Relaxed structures: I41/amd WB(112) on I-4 Cu2ZnGeTe4(001)

2 cells of WB(112) on 2 of Cu2ZnGeTe4(001), with [1-10] along [110]; the film is strained by −2.6% and −4.0% in the plane and +1.9% along its normal. The learned potential PET-MAD placed the film on the substrate, for up to three pairs of terminations. DFT then relaxed up to 6 Å on each side of the interface, with the rest of the substrate held and the rest of the film rigid, and the same atoms of each slab alone.

The interface (48 B, 16 Cu, 8 Ge, 32 Te, 48 W and 8 Zn atoms), relaxed in r2SCAN+rVV10:
160
Lattice="5.9938 5.9938 0 -5.9938 5.9938 0 0 0 50.4" pbc="T T F"
Ge 1.368 9.97 7.501
Te 1.425 7.291 7.611
Te 1.09 2.091 7.826
Te -1.075 3.926 7.837
Te -1.348 10.322 7.811
Cu 3.636 6.529 8.622
Cu 2.914 8.94 9.245
Zn 0.06 0.183 9.314
Cu 2.967 3.017 9.321
Zn -0.08 5.886 9.332
Te -1.522 7.536 10.781
Te 1.458 10.464 10.789
Te -1.576 1.617 10.91
Te 1.525 4.445 10.875
Cu 0 2.997 12.352
Ge -2.997 5.994 12.352
Ge 2.997 5.994 12.352
Cu 0 8.991 12.352
Te 1.432 1.493 13.859
Te -1.432 4.501 13.859
Te 1.432 7.486 13.859
Te -1.432 10.495 13.859
Cu 0 0 15.334
Zn -2.997 2.997 15.334
Zn 2.997 2.997 15.334
Cu 0 5.994 15.334
Te -4.501 4.562 16.809
Te 1.493 4.562 16.809
Te -1.493 7.426 16.809
Te 4.501 7.426 16.809
Ge 0 2.997 18.317
Cu -2.997 5.994 18.317
Cu 2.997 5.994 18.317
Ge 0 8.991 18.317
Te -1.565 4.489 19.824
Te 4.429 4.489 19.824
Te -4.429 7.498 19.824
Te 1.565 7.498 19.824
Zn 0 0 21.299
Cu -2.997 2.997 21.299
Cu 2.997 2.997 21.299
Zn 0 5.994 21.299
Te -1.504 1.565 22.774
Te 1.504 4.429 22.774
Te -1.504 7.559 22.774
Te 1.504 10.423 22.774
Cu 0 2.997 24.282
Ge -2.997 5.994 24.282
Ge 2.997 5.994 24.282
Cu 0 8.991 24.282
Te 1.467 1.554 25.786
Te -1.466 4.431 25.805
Te 1.39 7.447 25.801
Te -1.351 10.561 25.766
Zn 3.048 3.073 27.27
Cu -5.857 6.032 27.322
Cu 0.061 5.838 27.4
Zn 2.936 8.944 27.374
Te -1.067 1.788 28.726
Te 2.242 5.13 28.738
Te -1.675 7.246 28.692
Te 0.938 10.027 28.682
Ge -0.223 4.299 29.371
Cu -3.501 5.765 29.628
B 0.953 2.726 31.344
B 3.938 5.75 31.341
B -3.358 8.522 31.305
B -2.575 3.273 31.397
B -2.774 4.965 31.379
B 0.197 8.01 31.371
W -1.773 6.97 31.505
W 1.27 9.936 31.53
W -1.002 1.668 31.568
W 2.021 4.672 31.556
B -0.376 11.511 31.668
W -0.669 4.356 31.936
B 0.384 6.348 31.85
W -4.422 6.635 32.02
W 2.342 7.402 31.992
W -1.465 9.591 31.987
B -0.891 6.093 33.446
B -0.148 0.856 33.507
B 2.845 3.85 33.505
B 2.09 9.102 33.501
W 0.887 2.843 33.679
W -2.87 5.059 33.674
W 3.894 5.825 33.672
W 0.116 8.055 33.685
W -1.781 2.506 34.089
W 1.211 5.503 34.075
W -2.541 7.732 34.1
W 0.45 10.733 34.097
B -0.755 4.469 34.263
B -4.514 6.71 34.264
B 2.248 7.469 34.26
B -1.516 9.695 34.261
B 1.737 1.97 35.644
B -2.012 4.212 35.648
B 4.734 4.967 35.646
B 0.981 7.205 35.642
W -0.236 0.949 35.824
W 2.766 3.941 35.816
W -0.989 6.179 35.807
W 2.008 9.176 35.813
W 0.087 3.619 36.297
W -3.665 5.859 36.289
W 3.085 6.616 36.293
W -0.669 8.857 36.296
B -1.885 2.595 36.47
B 1.112 5.592 36.47
B -2.639 7.836 36.47
B 0.358 10.832 36.47
B -0.143 5.336 37.833
B -5.383 6.088 37.833
B 2.854 8.333 37.833
B -2.386 9.085 37.833
W 1.638 2.065 38.01
W -2.111 4.311 38.012
W 4.635 5.062 38.01
W 0.886 7.308 38.012
W -1.029 1.741 38.458
W 1.968 4.738 38.458
W -1.789 6.975 38.458
W 1.207 9.972 38.458
B -0.001 3.708 38.63
B -3.755 5.949 38.631
B 2.995 6.705 38.63
B -0.758 8.946 38.631
B -1.274 3.465 40.041
B 1.723 6.462 40.041
B -3.511 7.22 40.041
B -0.514 10.217 40.041
W -0.247 5.431 40.179
W -5.479 6.194 40.179
W 2.749 8.428 40.179
W -2.482 9.191 40.179
W 0.854 2.879 40.603
W -2.926 5.092 40.603
W 3.85 5.876 40.603
W 0.071 8.089 40.603
B -1.113 1.846 40.763
B 1.884 4.843 40.763
B -1.893 7.061 40.764
B 1.104 10.058 40.764
W -1.38 3.529 42.323
W 1.617 6.526 42.323
W -3.576 7.326 42.323
W -0.579 10.323 42.323
W -0.304 1.017 42.645
W 2.693 4.014 42.645
W -1.062 6.251 42.646
W 1.935 9.248 42.646
B 0.515 4.588 42.815
B -4.635 5.431 42.818
B 3.512 7.585 42.815
B -1.638 8.428 42.818
B 0.797 2.922 42.998
B -2.969 5.152 42.998
B 3.794 5.919 42.998
B 0.028 8.149 42.998

The strained slab of I41/amd WB(112) alone (48 B and 48 W atoms), relaxed in r2SCAN+rVV10:
96
Lattice="5.9938 5.9938 0 -5.9938 5.9938 0 0 0 25.6" pbc="T T F"
B 0.707 2.968 7.003
B -3.042 5.209 7.002
B 3.708 5.961 6.999
B -0.043 8.199 6.996
B 2.403 2.714 7.145
B 5.406 5.707 7.053
B 0.208 6.502 7.059
B -2.791 3.512 7.151
W -1.208 1.876 7.371
W 1.783 4.884 7.367
W -1.955 7.124 7.372
W 1.034 10.126 7.364
W -0.889 4.589 7.668
W -4.668 6.804 7.663
W 2.097 7.573 7.67
W -1.656 9.812 7.663
B -0.363 1.05 9.229
B 2.636 4.046 9.222
B -1.125 6.278 9.229
B 1.871 9.274 9.223
W 0.677 3.018 9.419
W -3.095 5.24 9.418
W 3.672 6.018 9.422
W -0.101 8.237 9.42
W -1.995 2.68 9.807
W 1.004 5.674 9.807
W -2.758 7.911 9.806
W 0.243 10.906 9.806
B -0.965 4.648 9.968
B -4.725 6.881 9.965
B 2.029 7.645 9.967
B -1.728 9.881 9.962
B 1.512 2.16 11.367
B -2.238 4.405 11.368
B 4.509 5.156 11.367
B 0.76 7.402 11.367
W -0.453 1.131 11.536
W 2.543 4.128 11.537
W -1.208 6.37 11.537
W 1.788 9.368 11.538
W -0.137 3.81 12.019
W -3.888 6.054 12.019
W 2.859 6.807 12.019
W -0.89 9.051 12.019
B -2.11 2.788 12.197
B 0.887 5.785 12.197
B -2.863 8.028 12.197
B 0.134 11.025 12.197
B -0.368 5.529 13.56
B -5.608 6.28 13.56
B 2.629 8.526 13.56
B -2.611 9.277 13.56
W 1.413 2.258 13.737
W -2.336 4.503 13.739
W 4.41 5.255 13.737
W 0.661 7.5 13.739
W -1.254 1.933 14.185
W 1.743 4.93 14.185
W -2.014 7.168 14.185
W 0.983 10.164 14.185
B -0.226 3.901 14.357
B -3.98 6.142 14.358
B 2.771 6.898 14.357
B -0.983 9.138 14.358
B -1.499 3.657 15.769
B 1.498 6.654 15.769
B -3.736 7.412 15.768
B -0.739 10.409 15.768
W 0.29 0.393 15.906
W 3.287 3.389 15.906
W -0.472 5.623 15.906
W 2.525 8.62 15.906
W 0.629 3.071 16.33
W -3.151 5.285 16.33
W 3.626 6.068 16.33
W -0.154 8.281 16.33
B -1.338 2.039 16.49
B 1.659 5.036 16.49
B -2.118 7.253 16.491
B 0.879 10.25 16.491
W -1.605 3.721 18.05
W 1.392 6.718 18.05
W -3.8 7.518 18.05
W -0.804 10.515 18.05
W -0.529 1.209 18.372
W 2.468 4.206 18.372
W -1.286 6.444 18.374
W 1.711 9.441 18.374
B 0.29 4.78 18.542
B -4.86 5.623 18.545
B 3.287 7.777 18.542
B -1.863 8.62 18.545
B 0.572 3.115 18.725
B -3.194 5.345 18.725
B 3.569 6.112 18.725
B -0.197 8.342 18.725
